Relaxed structures from a DFT study of one Kr atom in amorphous HfSiO4

They can include metastable forms, forms that only their symmetry keeps from distorting, and reference structures, such as a clean host or a free molecule. Many lattices were held, and may come from another functional. Learned potentials proposed many of the starting structures, and made any amorphous part.

A cell of the film with one added Kr (18 Hf, 1 Kr, 72 O and 18 Si atoms), relaxed in r2SCAN+rVV10:
109
Lattice="11.9162 0.0882 -0.0475 0.099 10.9566 -0.0227 -0.0435 -0.0213 11.7069" pbc="T T T"
Hf 5.651 10.249 0.209
O 1.78 7.555 0.258
Hf 0.035 0.496 0.437
O 11.158 2.492 0.468
O 3.627 10.544 0.51
O 5.968 4.701 0.991
O 9.803 4.857 1
O 10.196 10.799 0.991
Hf 3.56 7.96 1.051
O 6.101 0.826 1.345
O 8.393 8.416 1.381
O 8.435 2.036 1.487
O 5.513 9.015 1.821
O 1.33 0.464 1.889
O 4.144 6.362 1.933
Si 2.909 10.773 1.971
Hf 10.12 3.322 2.216
Si 7.27 1.213 2.336
Si 5.516 5.566 2.284
Kr 11.752 6.731 2.369
O 2.772 9.177 2.513
Si 9.89 10.834 2.615
O 6.69 6.607 2.66
O 8.236 10.807 2.814
Hf 7.132 8.454 2.906
O 10.496 1.301 3.084
O 3.707 0.372 3.186
O 10.53 9.604 3.437
O 6.814 2.003 3.64
O 11.56 3.691 3.589
O 5.277 4.599 3.553
O 8.83 3.7 3.656
Hf 3.863 9.643 4.334
Si 7.823 2.869 4.584
O 5.758 9.141 4.574
Hf 11.619 1.964 4.838
O 8.064 8.303 4.797
O 0.757 8.573 4.776
Si 11.326 9.521 4.894
O 9.815 6.346 4.982
O 3.233 7.849 5.023
Si 5.664 4.846 5.107
O 1.206 5.985 5.109
Hf 11.384 5.177 5.23
O 11.616 11.021 5.315
O 8.727 1.739 5.39
O 1.564 1.906 5.437
O 6.091 6.361 5.372
O 6.92 3.851 5.477
Si 1.741 7.459 5.472
Si 9.234 7.636 5.733
O 3.161 10.644 5.834
O 10.369 8.761 5.974
O 10.877 3.31 6.087
O 4.395 4.553 6.054
Hf 6.431 8.067 6.196
Si 2.638 1.15 6.391
O 3.94 2.076 6.572
Si 8.704 1.261 6.953
O 8.289 7.45 7.095
O 1.594 7.628 7.09
O 7.517 0.229 7.216
Si 4.349 3.469 7.248
O 11.21 5.574 7.16
O 10.058 0.557 7.501
O 5.881 9.378 7.676
O 8.707 2.656 7.774
O 2.115 0.941 7.917
O 5.797 3.284 7.887
Hf 10.348 4.047 7.99
O 5.745 6.941 8.051
O 3.324 4.004 8.398
O 8.513 4.899 8.459
Si 1.944 7.667 8.622
O 11.723 2.803 8.704
O 0.115 10.171 8.67
Si 10.515 10.738 8.844
Hf 7.513 6.516 8.932
O 2.853 9.045 8.953
Hf 7.258 10.345 8.982
O 3.079 6.566 9.079
Hf 7.227 3.278 9.172
Hf 4.871 8.409 9.194
O 9.337 9.662 9.228
Hf 1.777 10.83 9.4
Si 3.025 4.991 9.634
O 0.672 7.616 9.585
O 7.63 1.284 9.657
O 7.215 8.327 9.859
O 5.387 10.353 9.9
O 6.498 5.172 10.074
O 10.711 4.706 10.153
O 10.425 0.724 10.261
O 1.616 4.612 10.284
Hf 0.283 3.217 10.506
O 5.851 2.872 10.717
O 8.771 6.393 10.743
O 1.234 1.365 10.752
O 8.643 3.434 10.822
O 4.063 4.942 10.864
Si 9.414 4.9 11.136
Si 0.52 8.179 11.112
Si 5.546 4.369 11.164
O 4.72 8.203 11.178
O 0.879 9.8 11.155
Hf 8.756 1.283 11.286
Hf 8.92 8.492 11.256
O 7.785 10.397 11.299
O 10.882 8.178 11.451

A cell of the film with one added Kr (18 Hf, 1 Kr, 72 O and 18 Si atoms), relaxed in r2SCAN+rVV10:
109
Lattice="11.9162 0.0882 -0.0475 0.099 10.9566 -0.0227 -0.0435 -0.0213 11.7069" pbc="T T T"
Hf 11.911 0.504 0.308
O 1.702 7.481 0.316
Hf 5.93 9.858 0.309
O 11.017 2.411 0.357
O 3.726 10.231 0.5
O 6.086 4.863 0.992
O 9.943 4.914 0.952
O 10.228 10.646 1.01
Hf 3.484 7.973 1.084
O 7.7 8.681 1.071
O 6.157 0.551 1.384
O 8.424 1.979 1.441
O 1.425 0.531 1.664
Si 2.939 10.724 1.859
O 4.159 6.384 1.964
Hf 10.109 3.325 2.142
O 5.27 8.951 2.142
Si 7.304 1.118 2.31
Si 5.556 5.648 2.306
O 2.606 9.193 2.512
Si 9.967 10.804 2.624
O 6.741 6.662 2.75
O 8.322 10.77 2.862
O 10.569 1.296 3.007
Hf 7.033 8.527 3.015
O 3.728 0.36 3.061
O 11.54 3.744 3.49
O 5.344 4.624 3.535
O 10.603 9.584 3.468
O 6.82 1.952 3.582
O 8.811 3.676 3.581
Hf 3.912 9.619 4.187
Si 7.82 2.833 4.524
O 5.798 9.177 4.666
Hf 11.658 2 4.755
O 8.069 8.349 4.828
O 1.166 6.073 4.935
O 9.844 6.429 4.886
O 0.815 8.664 4.915
O 3.273 7.85 4.974
Si 11.357 9.564 4.951
Si 5.703 4.836 5.098
Hf 11.384 5.224 5.132
O 11.485 0.137 5.344
O 8.741 1.723 5.336
O 1.624 1.92 5.261
O 6.125 6.342 5.435
O 6.937 3.804 5.451
Si 1.791 7.471 5.457
Si 9.256 7.673 5.721
O 3.244 10.669 5.676
O 10.921 3.347 6.005
O 4.412 4.494 5.996
O 10.38 8.798 6.009
Si 2.62 1.119 6.271
Hf 6.434 8.071 6.253
O 3.868 2.056 6.675
Si 8.684 1.276 6.912
O 11.223 5.625 7.059
O 1.726 7.453 7.1
O 8.321 7.456 7.089
O 7.466 0.277 7.181
Si 4.319 3.481 7.244
O 10.002 0.533 7.493
O 1.9 0.79 7.691
O 8.731 2.712 7.674
O 5.875 9.382 7.741
Hf 10.375 4.094 7.9
O 5.743 3.309 7.954
O 5.782 6.957 8.085
O 3.278 4.106 8.326
O 8.558 4.953 8.404
O 11.707 2.842 8.645
O 11.964 10.117 8.554
Si 1.982 7.602 8.65
Si 10.475 10.648 8.786
Hf 7.58 6.57 8.931
O 2.862 9.01 8.956
Hf 7.254 10.394 8.977
Hf 7.29 3.357 9.106
O 3.124 6.559 9.228
O 9.302 9.558 9.154
Hf 4.886 8.372 9.28
Hf 1.704 10.781 9.277
O 7.672 1.366 9.544
O 0.685 7.542 9.588
Si 3.07 4.952 9.68
O 7.241 8.346 9.899
O 6.55 5.23 10.039
O 5.486 10.217 10.047
Kr 3.842 1.586 10.096
O 10.794 4.81 10.078
O 10.377 0.603 10.214
O 1.686 4.503 10.347
Hf 0.244 3.207 10.466
O 1.047 1.298 10.604
O 8.755 3.528 10.744
O 8.821 6.457 10.732
O 6.168 2.94 10.851
O 4.156 4.78 10.851
Si 9.52 4.99 11.09
Si 0.494 8.116 11.119
O 0.87 9.736 11.09
Hf 8.786 1.412 11.192
Si 5.696 4.422 11.194
Hf 8.913 8.61 11.2
O 7.91 10.517 11.153
O 4.816 8.021 11.27
O 10.85 8.149 11.476

A cell of the film with one added Kr (18 Hf, 1 Kr, 72 O and 18 Si atoms), relaxed in r2SCAN+rVV10:
109
Lattice="11.9162 0.0882 -0.0475 0.099 10.9566 -0.0227 -0.0435 -0.0213 11.7069" pbc="T T T"
Hf 5.604 10.343 0.273
Hf 0.06 0.472 0.431
O 11.209 2.49 0.437
O 1.701 7.441 0.405
O 3.633 10.712 0.586
O 6.051 4.715 1.032
O 9.952 4.917 0.973
O 10.205 10.82 0.994
Hf 3.518 7.874 1.095
O 6.138 0.914 1.405
O 8.541 2.124 1.431
O 8.357 8.45 1.441
O 5.506 9.025 1.79
O 1.287 0.46 1.936
O 4.186 6.323 1.994
Si 2.871 10.775 2.027
Hf 10.247 3.352 2.155
Si 7.361 1.355 2.304
Si 5.56 5.536 2.343
O 2.732 9.148 2.486
Si 9.906 10.896 2.622
O 6.719 6.586 2.746
O 8.264 10.947 2.838
Hf 7.059 8.453 2.942
O 10.544 1.356 3.056
O 3.584 0.302 3.322
O 7.073 2.376 3.478
O 11.711 3.715 3.469
O 10.507 9.656 3.453
O 5.322 4.554 3.595
O 9.182 3.87 3.848
Hf 3.665 9.518 4.413
O 5.524 8.871 4.542
Si 8.037 3.015 4.613
Hf 11.753 2.026 4.76
O 9.682 6.573 4.78
O 7.926 8.474 4.872
O 0.693 8.644 4.866
Si 11.268 9.606 4.927
Hf 11.059 5.172 5.048
O 0.861 6.022 4.951
O 3.044 7.703 5.042
Si 5.694 4.766 5.158
O 11.505 0.156 5.319
Kr 5.757 0.728 5.301
O 8.746 1.757 5.418
O 1.687 1.891 5.372
O 7.078 3.942 5.504
O 5.986 6.292 5.502
Si 1.536 7.38 5.485
Si 9.151 7.757 5.716
O 10.93 3.298 6.028
O 4.435 4.26 6.026
O 10.276 8.885 6.004
O 3.049 10.531 5.96
Hf 6.336 8.037 6.233
Si 2.523 1.055 6.475
Si 8.802 1.257 6.979
O 3.788 1.917 6.964
O 10.888 5.644 6.967
O 1.463 7.41 7.13
O 8.242 7.457 7.084
O 7.669 0.184 7.308
Si 4.386 3.34 7.35
O 10.159 0.556 7.534
O 5.87 9.399 7.706
O 8.779 2.651 7.809
O 1.747 0.845 7.878
O 5.878 3.13 7.868
Hf 10.347 4.072 7.951
O 5.729 6.956 8.113
O 3.486 4.041 8.502
O 8.5 4.904 8.471
O 11.81 2.9 8.62
Si 1.91 7.593 8.635
O 11.972 10.049 8.71
Hf 7.528 6.542 8.945
O 2.819 8.997 8.867
Si 10.509 10.675 8.862
Hf 7.257 10.349 9.039
O 3.094 6.56 9.123
Hf 7.261 3.292 9.202
Hf 4.851 8.427 9.234
O 9.305 9.646 9.273
Hf 1.713 10.721 9.396
O 7.642 1.304 9.688
Si 3.095 5.007 9.716
O 0.704 7.535 9.684
O 7.184 8.329 9.926
O 5.37 10.366 9.953
O 10.754 4.719 10.101
O 6.514 5.188 10.085
O 10.465 0.704 10.25
O 1.687 4.567 10.328
Hf 0.323 3.199 10.454
O 1.223 1.311 10.711
O 5.863 2.906 10.739
O 8.798 6.408 10.746
O 8.696 3.468 10.832
O 4.107 5.016 10.971
Si 9.483 4.929 11.119
Si 5.59 4.402 11.209
Si 0.51 8.112 11.206
O 4.576 8.243 11.199
O 0.93 9.732 11.226
Hf 8.81 1.285 11.276
Hf 8.902 8.505 11.322
O 7.789 10.431 11.333
O 10.864 8.173 11.524
